Relaxed structures from a DFT study of ZrCl4 adsorbed on hydroxylated anatase TiO2(001), with 4.7 terminal OH per nm²

They can include metastable forms and reference structures, such as a clean host or a free molecule. Learned potentials proposed many of the starting structures, and made any amorphous part.

A slab (Cl4H12O78Ti36Zr), relaxed in r2SCAN+rVV10 with the first 63 atoms held:
131
Lattice="11.3252 0 0 0 11.3252 0 0 0 33" pbc="T T F"
H 8.209 0.358 5
H 1.219 0.565 5.51
H 5.074 3.08 5.616
O 7.602 0.597 5.709
H 11.316 2.146 5.725
O 0.296 0.587 5.818
O 3.492 0.589 5.821
H 3.692 1.567 5.768
H 7.426 2.144 5.76
O 11.254 3.138 5.788
O 4.137 3.077 5.883
O 7.269 3.125 5.881
O 0.017 5.879 6.621
O 3.733 5.895 6.627
O 7.56 5.909 6.598
O 11.28 9.149 6.622
O 3.805 9.166 6.598
O 7.571 9.197 6.658
Ti 11.31 4.165 7.205
Ti 3.755 10.856 7.22
Ti 7.536 10.867 7.233
Ti 3.772 4.221 7.28
Ti 7.527 4.213 7.252
Ti 11.322 10.812 7.269
Ti -0.001 7.499 7.414
Ti 3.772 7.538 7.405
Ti 7.549 7.511 7.417
O 9.453 11.131 7.65
O 5.666 11.151 7.643
O 1.909 3.917 7.657
O 9.411 4.004 7.693
O 5.644 4.198 7.778
O 5.663 7.532 7.775
O 9.434 7.519 7.785
O 1.884 7.566 7.78
O 1.871 10.9 7.752
O 3.765 3.738 9.233
O 7.541 3.722 9.218
O 11.323 3.737 9.187
O 7.551 11.246 9.197
O 11.315 11.25 9.237
O 3.781 11.277 9.204
O 3.774 7.502 9.328
O 7.546 7.479 9.333
O 11.324 7.494 9.337
Ti 1.874 3.714 9.639
Ti 9.431 3.734 9.633
Ti 5.655 11.305 9.639
Ti 9.438 11.298 9.65
Ti 5.659 3.75 9.663
Ti 1.887 7.501 9.727
Ti 5.658 7.518 9.728
Ti 9.437 7.51 9.728
Ti 1.89 11.271 9.658
O 1.877 1.839 10.058
O 5.665 1.846 10.059
O 9.434 1.844 10.06
O 1.883 5.615 10.093
O 5.657 5.631 10.125
O 9.435 5.617 10.103
O 1.894 9.389 10.119
O 5.66 9.404 10.093
O 9.427 9.398 10.096
O 1.932 3.734 11.646
O 9.46 3.731 11.636
O 5.706 11.281 11.643
O 9.387 11.29 11.636
O 5.585 3.75 11.68
O 1.904 7.498 11.699
O 5.599 7.52 11.676
O 9.475 7.501 11.705
O 1.894 11.281 11.655
Ti 1.972 1.851 12.041
Ti 5.67 1.859 12.082
Ti 9.334 1.853 12.058
Ti 1.893 5.598 12.094
Ti 5.613 5.624 12.099
Ti 9.458 5.581 12.091
Ti 1.851 9.405 12.062
Ti 5.709 9.416 12.053
Ti 9.44 9.409 12.068
O 0.015 1.821 12.392
O 7.526 1.914 12.402
O 0 9.448 12.45
O 3.781 1.744 12.467
O 0.03 5.612 12.516
O 7.523 5.632 12.479
O 7.558 9.318 12.451
O 3.779 9.457 12.475
O 3.748 5.645 12.594
O 5.638 1.798 14.021
O 1.92 1.932 14.015
O 9.422 1.869 14.008
O 9.435 5.426 14.018
O 5.685 9.248 14.048
O 1.856 9.328 14.045
O 9.459 9.551 14.032
O 5.66 5.919 14.086
Ti 0.041 1.784 14.218
O 1.865 5.693 14.165
Ti 3.778 9.416 14.345
Ti 7.538 5.737 14.402
Ti 7.546 9.451 14.433
Ti 0.006 9.591 14.434
Ti 3.795 1.493 14.512
Ti 7.537 1.716 14.55
Ti 0.006 5.752 14.5
O 7.475 11.232 14.546
Ti 3.766 6.061 14.569
O 0.075 0.046 14.744
O 7.391 3.805 14.802
O 8.032 7.497 14.85
O 10.973 7.526 14.789
O 11.19 3.625 14.963
O 3.769 11.084 15.04
H 10.229 3.653 15.101
O 3.723 7.719 15.131
H 7.242 3.75 15.76
O 3.79 2.447 15.984
H 3.816 3.426 16.137
O 3.883 5.041 16.099
O 7.627 1.819 16.372
O 10.766 5.795 16.432
Zr 9.514 7.503 16.441
H 7.637 1.013 16.902
H 4.28 5.423 16.891
Cl 7.643 5.702 16.93
Cl 11.181 9.422 16.851
Cl 7.764 9.455 16.871
H 10.641 5.038 17.014
Cl 9.662 7.365 18.834

A slab (Cl4H12O78Ti36Zr), relaxed in r2SCAN+rVV10 with the first 63 atoms held:
131
Lattice="11.3252 0 0 0 11.3252 0 0 0 33" pbc="T T F"
H 8.209 0.358 5
H 1.219 0.565 5.51
H 5.074 3.08 5.616
O 7.602 0.597 5.709
H 11.316 2.146 5.725
O 0.296 0.587 5.818
O 3.492 0.589 5.821
H 3.692 1.567 5.768
H 7.426 2.144 5.76
O 11.254 3.138 5.788
O 4.137 3.077 5.883
O 7.269 3.125 5.881
O 0.017 5.879 6.621
O 3.733 5.895 6.627
O 7.56 5.909 6.598
O 11.28 9.149 6.622
O 3.805 9.166 6.598
O 7.571 9.197 6.658
Ti 11.31 4.165 7.205
Ti 3.755 10.856 7.22
Ti 7.536 10.867 7.233
Ti 3.772 4.221 7.28
Ti 7.527 4.213 7.252
Ti 11.322 10.812 7.269
Ti -0.001 7.499 7.414
Ti 3.772 7.538 7.405
Ti 7.549 7.511 7.417
O 9.453 11.131 7.65
O 5.666 11.151 7.643
O 1.909 3.917 7.657
O 9.411 4.004 7.693
O 5.644 4.198 7.778
O 5.663 7.532 7.775
O 9.434 7.519 7.785
O 1.884 7.566 7.78
O 1.871 10.9 7.752
O 3.765 3.738 9.233
O 7.541 3.722 9.218
O 11.323 3.737 9.187
O 7.551 11.246 9.197
O 11.315 11.25 9.237
O 3.781 11.277 9.204
O 3.774 7.502 9.328
O 7.546 7.479 9.333
O 11.324 7.494 9.337
Ti 1.874 3.714 9.639
Ti 9.431 3.734 9.633
Ti 5.655 11.305 9.639
Ti 9.438 11.298 9.65
Ti 5.659 3.75 9.663
Ti 1.887 7.501 9.727
Ti 5.658 7.518 9.728
Ti 9.437 7.51 9.728
Ti 1.89 11.271 9.658
O 1.877 1.839 10.058
O 5.665 1.846 10.059
O 9.434 1.844 10.06
O 1.883 5.615 10.093
O 5.657 5.631 10.125
O 9.435 5.617 10.103
O 1.894 9.389 10.119
O 5.66 9.404 10.093
O 9.427 9.398 10.096
O 1.894 3.717 11.648
O 5.662 11.296 11.633
O 9.459 11.295 11.645
O 5.645 3.731 11.686
O 9.413 3.728 11.666
O 1.896 7.494 11.698
O 5.649 7.528 11.692
O 9.414 7.504 11.687
O 1.849 11.29 11.653
Ti 1.889 1.832 12.089
Ti 5.654 1.847 12.096
Ti 9.426 1.855 12.099
Ti 1.949 5.581 12.054
Ti 5.645 5.609 12.097
Ti 9.342 5.602 12.078
Ti 1.823 9.404 12.07
Ti 5.661 9.422 12.06
Ti 9.486 9.416 12.062
O 0.003 5.641 12.435
O 3.763 1.808 12.522
O 7.551 1.804 12.509
O 11.318 1.843 12.526
O 7.514 5.644 12.514
O 3.767 5.663 12.503
O 3.759 9.447 12.454
O 7.558 9.414 12.459
O 11.319 9.359 12.516
O 5.668 1.717 14.047
O 9.406 5.685 14.041
O 1.853 9.434 13.991
O 5.66 9.424 14.008
O 9.461 9.378 13.985
O 1.864 1.763 14.06
O 9.433 1.803 14.083
O 1.908 5.538 14.082
O 5.627 5.777 14.061
Ti 0.013 5.713 14.263
Ti 3.751 9.442 14.346
Ti 7.58 9.389 14.36
Ti 3.777 1.482 14.532
Ti 7.531 1.453 14.505
Ti 0.017 1.685 14.504
Ti 3.768 6.021 14.517
Ti 7.519 6.008 14.534
Ti 0.001 9.238 14.583
O 0.024 7.451 14.825
O 11.112 3.845 14.921
O 3.746 7.702 15.014
O 7.514 7.714 15.07
O 3.774 11.099 15.085
O 7.573 11.11 15.05
O 11.225 11.243 15.065
H 10.172 3.812 15.158
O 3.757 2.494 15.961
O 7.539 2.466 16.035
O 7.489 5.019 15.989
H 3.784 3.48 16.098
H 7.465 4.025 16.108
O 3.856 5.068 16.098
O 0.254 1.838 16.478
H 7.917 2.037 16.829
H 4.503 5.34 16.76
Cl 9.696 9.257 16.826
Cl 1.461 9.391 16.784
H 0.394 2.666 16.946
Zr 11.138 11.272 17.245
Cl 9.118 0.884 18.217
Cl 1.111 0.356 19.172

A slab (Cl4H12O78Ti36Zr), relaxed in r2SCAN+rVV10 with the first 63 atoms held:
131
Lattice="11.3252 0 0 0 11.3252 0 0 0 33" pbc="T T F"
H 8.209 0.358 5
H 1.219 0.565 5.51
H 5.074 3.08 5.616
O 7.602 0.597 5.709
H 11.316 2.146 5.725
O 0.296 0.587 5.818
O 3.492 0.589 5.821
H 3.692 1.567 5.768
H 7.426 2.144 5.76
O 11.254 3.138 5.788
O 4.137 3.077 5.883
O 7.269 3.125 5.881
O 0.017 5.879 6.621
O 3.733 5.895 6.627
O 7.56 5.909 6.598
O 11.28 9.149 6.622
O 3.805 9.166 6.598
O 7.571 9.197 6.658
Ti 11.31 4.165 7.205
Ti 3.755 10.856 7.22
Ti 7.536 10.867 7.233
Ti 3.772 4.221 7.28
Ti 7.527 4.213 7.252
Ti 11.322 10.812 7.269
Ti -0.001 7.499 7.414
Ti 3.772 7.538 7.405
Ti 7.549 7.511 7.417
O 9.453 11.131 7.65
O 5.666 11.151 7.643
O 1.909 3.917 7.657
O 9.411 4.004 7.693
O 5.644 4.198 7.778
O 5.663 7.532 7.775
O 9.434 7.519 7.785
O 1.884 7.566 7.78
O 1.871 10.9 7.752
O 3.765 3.738 9.233
O 7.541 3.722 9.218
O 11.323 3.737 9.187
O 7.551 11.246 9.197
O 11.315 11.25 9.237
O 3.781 11.277 9.204
O 3.774 7.502 9.328
O 7.546 7.479 9.333
O 11.324 7.494 9.337
Ti 1.874 3.714 9.639
Ti 9.431 3.734 9.633
Ti 5.655 11.305 9.639
Ti 9.438 11.298 9.65
Ti 5.659 3.75 9.663
Ti 1.887 7.501 9.727
Ti 5.658 7.518 9.728
Ti 9.437 7.51 9.728
Ti 1.89 11.271 9.658
O 1.877 1.839 10.058
O 5.665 1.846 10.059
O 9.434 1.844 10.06
O 1.883 5.615 10.093
O 5.657 5.631 10.125
O 9.435 5.617 10.103
O 1.894 9.389 10.119
O 5.66 9.404 10.093
O 9.427 9.398 10.096
O 1.897 11.291 11.646
O 5.661 11.289 11.628
O 9.424 11.297 11.638
O 1.894 3.719 11.657
O 5.675 3.729 11.685
O 9.411 3.73 11.655
O 1.861 7.498 11.704
O 5.649 7.522 11.696
O 9.464 7.506 11.694
Ti 9.365 1.867 12.039
Ti 1.967 1.838 12.059
Ti 5.669 1.846 12.072
Ti 1.891 5.592 12.111
Ti 5.661 5.609 12.118
Ti 9.424 5.61 12.105
Ti 1.825 9.4 12.073
Ti 5.651 9.414 12.06
Ti 9.489 9.414 12.06
O 11.308 1.81 12.421
O 7.555 9.385 12.449
O 3.799 1.812 12.487
O 7.547 1.778 12.481
O 3.766 5.64 12.529
O 7.552 5.646 12.546
O 11.322 5.605 12.538
O 3.756 9.42 12.466
O 11.319 9.451 12.519
O 5.685 1.702 14.03
O 1.906 1.775 14.012
O 5.657 9.424 14.008
O 9.459 9.402 13.982
O 1.852 9.457 13.997
O 9.404 1.927 14.057
O 1.884 5.661 14.102
O 9.453 5.707 14.083
O 5.647 5.761 14.075
Ti 11.3 1.76 14.253
Ti 7.564 9.381 14.343
Ti 3.735 9.437 14.364
Ti 3.794 1.481 14.513
Ti 7.544 1.463 14.502
Ti 11.301 5.793 14.512
Ti 3.785 6.032 14.521
Ti 7.538 6.005 14.549
Ti 11.31 9.573 14.587
O 11.287 0.035 14.843
O 0.2 3.613 14.927
O 3.742 7.71 15.039
O 7.569 11.118 15.026
O 0.089 7.565 15.065
O 7.54 7.723 15.073
O 3.8 11.11 15.081
H 1.139 3.651 15.169
O 3.812 2.5 15.945
O 7.56 5.014 15.994
O 7.46 2.434 16.072
H 3.842 3.49 16.094
H 7.532 4.026 16.112
O 3.781 5.044 16.068
O 11.095 5.633 16.485
H 6.86 2.135 16.765
Cl 9.846 9.41 16.779
Cl 1.612 9.553 16.838
H 3.397 5.471 16.86
H 10.953 4.808 16.957
Zr 0.177 7.535 17.248
Cl 2.189 6.616 18.252
Cl 10.182 7.116 19.158

A slab (Cl4H12O78Ti36Zr), relaxed in r2SCAN+rVV10 with the first 63 atoms held:
131
Lattice="11.3252 0 0 0 11.3252 0 0 0 33" pbc="T T F"
H 8.209 0.358 5
H 1.219 0.565 5.51
H 5.074 3.08 5.616
O 7.602 0.597 5.709
H 11.316 2.146 5.725
O 0.296 0.587 5.818
O 3.492 0.589 5.821
H 3.692 1.567 5.768
H 7.426 2.144 5.76
O 11.254 3.138 5.788
O 4.137 3.077 5.883
O 7.269 3.125 5.881
O 0.017 5.879 6.621
O 3.733 5.895 6.627
O 7.56 5.909 6.598
O 11.28 9.149 6.622
O 3.805 9.166 6.598
O 7.571 9.197 6.658
Ti 11.31 4.165 7.205
Ti 3.755 10.856 7.22
Ti 7.536 10.867 7.233
Ti 3.772 4.221 7.28
Ti 7.527 4.213 7.252
Ti 11.322 10.812 7.269
Ti -0.001 7.499 7.414
Ti 3.772 7.538 7.405
Ti 7.549 7.511 7.417
O 9.453 11.131 7.65
O 5.666 11.151 7.643
O 1.909 3.917 7.657
O 9.411 4.004 7.693
O 5.644 4.198 7.778
O 5.663 7.532 7.775
O 9.434 7.519 7.785
O 1.884 7.566 7.78
O 1.871 10.9 7.752
O 3.765 3.738 9.233
O 7.541 3.722 9.218
O 11.323 3.737 9.187
O 7.551 11.246 9.197
O 11.315 11.25 9.237
O 3.781 11.277 9.204
O 3.774 7.502 9.328
O 7.546 7.479 9.333
O 11.324 7.494 9.337
Ti 1.874 3.714 9.639
Ti 9.431 3.734 9.633
Ti 5.655 11.305 9.639
Ti 9.438 11.298 9.65
Ti 5.659 3.75 9.663
Ti 1.887 7.501 9.727
Ti 5.658 7.518 9.728
Ti 9.437 7.51 9.728
Ti 1.89 11.271 9.658
O 1.877 1.839 10.058
O 5.665 1.846 10.059
O 9.434 1.844 10.06
O 1.883 5.615 10.093
O 5.657 5.631 10.125
O 9.435 5.617 10.103
O 1.894 9.389 10.119
O 5.66 9.404 10.093
O 9.427 9.398 10.096
O 5.663 11.291 11.63
O 9.438 11.283 11.643
O 1.843 3.718 11.651
O 5.709 3.723 11.668
O 9.424 3.728 11.671
O 1.928 7.508 11.694
O 5.617 7.519 11.708
O 9.433 7.515 11.682
O 1.885 11.284 11.653
Ti 9.434 9.409 12.046
Ti 1.854 1.859 12.066
Ti 5.701 1.855 12.065
Ti 9.436 1.868 12.078
Ti 1.856 5.601 12.094
Ti 5.685 5.596 12.107
Ti 9.43 5.607 12.115
Ti 1.938 9.411 12.064
Ti 5.611 9.42 12.056
O 3.775 1.823 12.444
O 7.525 9.371 12.444
O 7.56 1.788 12.492
O 11.316 1.796 12.495
O 3.777 5.528 12.492
O 11.31 5.63 12.511
O 7.543 5.653 12.541
O 0.022 9.361 12.45
O 3.774 9.439 12.514
O 1.892 1.813 14.041
O 5.662 1.785 14.029
O 1.879 5.796 14.011
O 9.433 9.394 13.989
O 5.629 9.51 14.042
O 9.437 1.82 14.053
O 5.649 5.622 14.091
O 9.441 5.831 14.056
O 1.921 9.477 14.058
Ti 0.011 9.393 14.338
Ti 7.534 9.389 14.335
Ti 3.777 1.546 14.367
Ti 3.785 5.867 14.415
Ti 7.573 1.475 14.503
Ti 11.302 1.485 14.498
Ti 11.323 6.04 14.521
Ti 3.777 9.361 14.54
Ti 7.554 6.011 14.553
O 3.805 7.583 14.822
O 7.603 11.126 14.999
O 11.275 11.134 14.987
O 7.485 7.745 15.081
O 0.028 7.756 15.1
O 3.77 11.272 15.104
O 3.485 4.731 15.891
O 0.106 5.008 15.94
O 7.604 5.012 15.981
O 3.828 2.265 16.132
O 0.009 2.448 16.058
O 7.521 2.439 16.058
H 0.017 4.026 16.099
H 7.587 4.029 16.143
H 3.768 3.282 16.231
H 2.586 4.849 16.24
H 0.335 1.962 16.839
H 7.184 1.958 16.837
Cl 3.79 9.293 17.047
Zr 3.794 0.562 17.354
Cl 6.146 0.148 17.736
Cl 1.431 0.16 17.697
Cl 3.772 1.985 19.239
